Relaxed structures: Fm-3m Pd(100) on Pmc21 AlInN2(010) [wurtzite (10-10)]

7 cells of Pd(100) on 3 of AlInN2(010), with [01-3] along [10-1]; the film is strained by +2.3% and −2.6% in the plane and +0.5% along its normal. The learned potential PET-MAD placed the film on the substrate, for up to three pairs of terminations. DFT then relaxed up to 6 Å on each side of the interface, with the rest of the substrate held and the rest of the film rigid, and the same atoms of each slab alone.

The strained slab of Fm-3m Pd(100) alone (Pd42), relaxed in r2SCAN+rVV10:
42
Lattice="3.288 5.3682 0 -6.5761 5.3682 0 0 0 23.04" pbc="T T F"
Pd -0.339 0.753 6.683
Pd -1.75 3.051 6.683
Pd 0.599 4.587 6.683
Pd -3.156 5.355 6.684
Pd -0.81 6.888 6.684
Pd -4.566 7.655 6.683
Pd -2.217 9.19 6.682
Pd 0.13 2.67 8.609
Pd -3.628 3.437 8.611
Pd 2.479 4.203 8.609
Pd -1.279 4.971 8.611
Pd -5.037 5.738 8.61
Pd 1.07 6.504 8.61
Pd -2.688 7.272 8.611
Pd -0.341 0.753 10.548
Pd -1.75 3.053 10.549
Pd 0.6 4.587 10.549
Pd -3.159 5.355 10.549
Pd -0.809 6.889 10.548
Pd -4.568 7.655 10.549
Pd -2.219 9.19 10.549
Pd 0.13 2.67 12.486
Pd -3.628 3.437 12.486
Pd 2.478 4.204 12.486
Pd -1.28 4.971 12.486
Pd -5.037 5.737 12.486
Pd 1.069 6.504 12.486
Pd -2.689 7.271 12.486
Pd -0.343 0.747 14.427
Pd -1.752 3.047 14.427
Pd 0.596 4.581 14.427
Pd -3.161 5.348 14.427
Pd -0.813 6.882 14.427
Pd -4.571 7.649 14.427
Pd -2.222 9.182 14.427
Pd 0.125 2.664 16.358
Pd -3.632 3.431 16.358
Pd 2.474 4.198 16.358
Pd -1.284 4.965 16.358
Pd -5.041 5.732 16.358
Pd 1.065 6.499 16.358
Pd -2.693 7.266 16.358
